Relaxed surfaces of LaCuSb2 (P4/nmm)

Miller indices refer to the conventional cell with roughly a = 4.4 Å, c = 10.4 Å. A slab's termination, or an adsorbate's site, needn't be the most stable one. Unless it was free, the lattice is the bulk crystal's, which may come from another functional.

A (101) slab (6 Cu, 6 La and 12 Sb atoms), relaxed in r2SCAN:
24
Lattice="4.3771 0 0 0 11.3686 0 0 0 26.8972" pbc="T T F"
Sb 1.094 8.391 7.857
Sb 1.094 3.398 8.311
Cu 3.283 9.09 8.932
La 3.283 6.11 9.337
La 1.094 0.178 9.466
Sb 3.283 2.813 10.142
Cu 1.094 8.494 10.527
Sb 3.283 10.033 11.282
Sb 1.094 6.225 11.807
Cu 3.283 7.625 12.415
Sb 1.094 1.78 12.512
La 3.283 4.302 13.28
La 1.094 10.009 13.617
Sb 3.283 1.162 14.385
Cu 1.094 6.686 14.482
Sb 3.283 8.086 15.09
Sb 1.094 4.278 15.616
Cu 3.283 5.817 16.37
Sb 1.094 0.13 16.755
La 3.283 2.764 17.431
La 1.094 8.201 17.561
Cu 1.094 5.222 17.966
Sb 3.283 10.913 18.587
Sb 3.283 5.92 19.04

A (102) slab (8 Cu, 8 La and 16 Sb atoms), relaxed in r2SCAN:
32
Lattice="4.3771 0 0 0 13.6647 0 0 0 27.4031" pbc="T T F"
Sb 1.094 4.574 7.856
La 1.094 1.321 8.137
Cu 1.094 11.452 8.3
Sb 1.094 8.942 8.44
Sb 3.283 12.753 8.544
Cu 3.283 10.172 9.317
Sb 3.283 3.489 9.495
La 3.283 6.818 9.556
Cu 1.094 8.737 11.095
La 1.094 12.157 11.186
Sb 1.094 1.903 11.329
Sb 1.094 6.181 11.919
Sb 3.283 9.916 12.053
Sb 3.283 0.583 12.839
Cu 3.283 7.38 12.817
La 3.283 3.981 12.95
La 1.094 9.328 14.454
Cu 1.094 5.929 14.586
Sb 1.094 12.726 14.564
Sb 1.094 3.393 15.35
Sb 3.283 7.128 15.484
Sb 3.283 11.406 16.074
La 3.283 1.151 16.217
Cu 3.283 4.572 16.308
La 1.094 6.491 17.847
Sb 1.094 9.82 17.908
Cu 1.094 3.136 18.086
Sb 1.094 0.556 18.859
Sb 3.283 4.366 18.963
Cu 3.283 1.857 19.103
La 3.283 11.987 19.267
Sb 3.283 8.734 19.547

A (111) slab (16 Cu, 16 La and 32 Sb atoms), relaxed in r2SCAN:
64
Lattice="6.1901 0 0 0 21.8784 0 0 0 27.5144" pbc="T T F"
Sb 3.095 18.742 8.286
Cu 1.328 20.484 8.393
Cu 4.862 20.484 8.393
La 0 17.611 8.523
La 3.095 7.444 9.038
Sb 0 8.384 9.157
Sb 1.64 14.74 9.192
Sb 4.55 14.74 9.192
Sb 0 0.452 9.409
Sb 1.468 4.424 9.404
Sb 4.722 4.424 9.404
Sb 3.095 10.775 9.818
La 3.095 1.433 9.903
La 0 11.816 10.048
Cu 1.312 20.147 10.809
Cu 4.879 20.147 10.809
Cu 1.509 9.172 11.163
Cu 4.681 9.172 11.163
La 3.095 17.004 11.275
Sb 0 18.026 11.614
La 0 6.338 11.773
Sb 1.483 14.124 12.109
Sb 4.707 14.124 12.109
Sb 1.617 3.388 12.186
Sb 4.573 3.388 12.186
Sb 3.095 7.352 12.247
Sb 3.095 21.228 12.392
La 0 0.447 12.829
Sb 0 10.242 13.008
La 3.095 11.287 13.119
Cu 1.627 19.244 13.373
Cu 4.563 19.244 13.373
Cu 1.468 8.32 14.142
Cu 4.722 8.32 14.142
La 0 16.276 14.395
Sb 3.095 17.321 14.507
La 3.095 5.238 14.685
Sb 0 6.336 15.123
Sb 1.478 2.297 15.328
Sb 4.712 2.297 15.328
Sb 0 20.212 15.267
Sb 1.612 13.439 15.405
Sb 4.578 13.439 15.405
La 3.095 21.225 15.741
Sb 3.095 9.538 15.9
La 0 10.56 16.239
Cu 1.586 18.392 16.351
Cu 4.605 18.392 16.351
Cu 1.784 7.416 16.706
Cu 4.407 7.416 16.706
La 3.095 15.747 17.467
La 0 4.252 17.611
Sb 0 16.788 17.696
Sb 1.627 1.261 18.11
Sb 4.563 1.261 18.11
Sb 3.095 5.233 18.105
Sb 1.455 12.824 18.322
Sb 4.735 12.824 18.322
Sb 3.095 19.18 18.358
La 0 20.12 18.476
La 3.095 9.952 18.991
Cu 1.767 7.079 19.121
Cu 4.424 7.079 19.121
Sb 0 8.822 19.229

A (112) slab (8 Cu, 8 La and 16 Sb atoms), relaxed in r2SCAN with the first 16 atoms held:
32
Lattice="6.1901 0 0 0 12.1821 0 0 0 24.7746" pbc="T T F"
Sb 3.095 9.546 10.486
La 0 4.41 11.05
Sb 1.548 1.373 11.054
Sb 4.643 1.373 11.054
Cu 1.548 7.464 11.054
Cu 4.643 7.464 11.054
La 0 10.518 11.059
Sb 3.095 5.382 11.623
Sb 0 7.973 13.151
La 3.095 2.837 13.715
Cu 1.548 5.891 13.72
Cu 4.643 5.891 13.72
La 3.095 8.945 13.725
Sb 1.548 11.982 13.72
Sb 4.643 11.982 13.72
Sb 0 3.81 14.289
Sb 0 11.002 7.7
Sb 1.493 2.871 8.433
Sb 4.697 2.871 8.433
La 3.095 12.032 8.404
La 3.095 5.889 8.574
Cu 1.283 9.012 8.749
Cu 4.907 9.012 8.749
Sb 0 6.788 8.766
Cu 1.812 4.343 16.026
Cu 4.378 4.343 16.026
Sb 3.095 6.567 16.008
La 0 7.466 16.201
Sb 1.602 10.485 16.342
Sb 4.588 10.485 16.342
La 0 1.324 16.371
Sb 3.095 2.353 17.075

A (103) slab (8 Cu, 8 La and 16 Sb atoms), relaxed in r2SCAN:
32
Lattice="4.3771 0 0 0 16.8083 0 0 0 25.2031" pbc="T T F"
Sb 1.094 11.479 7.898
Sb 3.283 5.887 7.967
Cu 1.094 14.012 8.183
La 1.094 0.801 8.702
La 3.283 9.267 8.735
Sb 3.283 15.291 8.684
Sb 1.094 4.218 8.836
Cu 3.283 12.6 8.901
Cu 1.094 10.782 10.496
Sb 3.283 2.415 10.667
Sb 1.094 8.103 10.776
La 1.094 14.173 11.139
La 3.283 5.716 11.273
Sb 3.283 11.796 11.615
Sb 1.094 0.799 11.906
Cu 3.283 9.146 11.872
Cu 1.094 7.373 13.331
Sb 3.283 15.719 13.297
Sb 1.094 4.722 13.588
La 1.094 10.803 13.93
La 3.283 2.346 14.064
Sb 3.283 8.416 14.427
Sb 1.094 14.104 14.536
Cu 3.283 5.737 14.707
Cu 1.094 3.919 16.302
Sb 3.283 12.3 16.367
Sb 1.094 1.227 16.519
La 1.094 7.252 16.468
La 3.283 15.718 16.501
Cu 3.283 2.507 17.02
Sb 1.094 10.632 17.236
Sb 3.283 5.04 17.305

A (201) slab (10 Cu, 10 La and 20 Sb atoms), relaxed in r2SCAN:
40
Lattice="4.3771 0 0 0 21.4361 0 0 0 26.3522" pbc="T T F"
Sb 1.094 4.447 7.772
La 3.283 7.119 8.515
Sb 1.094 19.367 8.525
Sb 3.283 10.64 8.861
Cu 1.094 9.475 9.302
Cu 3.283 20.302 9.313
La 1.094 1.377 9.484
Sb 3.283 4.027 9.735
Sb 1.094 14.736 10.028
La 3.283 17.478 10.528
Sb 1.094 7.432 10.787
Cu 3.283 9.101 11.044
Cu 1.094 19.933 11.156
La 1.094 11.715 11.397
Sb 3.283 0.109 11.508
Sb 3.283 14.431 11.924
Sb 1.094 3.498 12.13
La 3.283 6.007 12.584
Sb 1.094 17.944 12.926
Cu 1.094 8.681 13.157
Cu 3.283 19.452 13.196
Sb 3.283 10.189 13.427
La 1.094 0.689 13.769
Sb 3.283 3.198 14.222
Sb 1.094 13.701 14.428
Sb 1.094 6.587 14.845
La 3.283 16.417 14.956
Cu 3.283 8.199 15.196
Cu 1.094 19.031 15.308
Sb 3.283 20.7 15.565
La 1.094 10.654 15.825
Sb 3.283 13.396 16.324
Sb 1.094 2.669 16.617
La 3.283 5.32 16.868
Cu 1.094 7.83 17.039
Cu 3.283 18.657 17.05
Sb 1.094 17.492 17.491
Sb 3.283 8.765 17.827
La 1.094 21.013 17.837
Sb 3.283 2.25 18.58
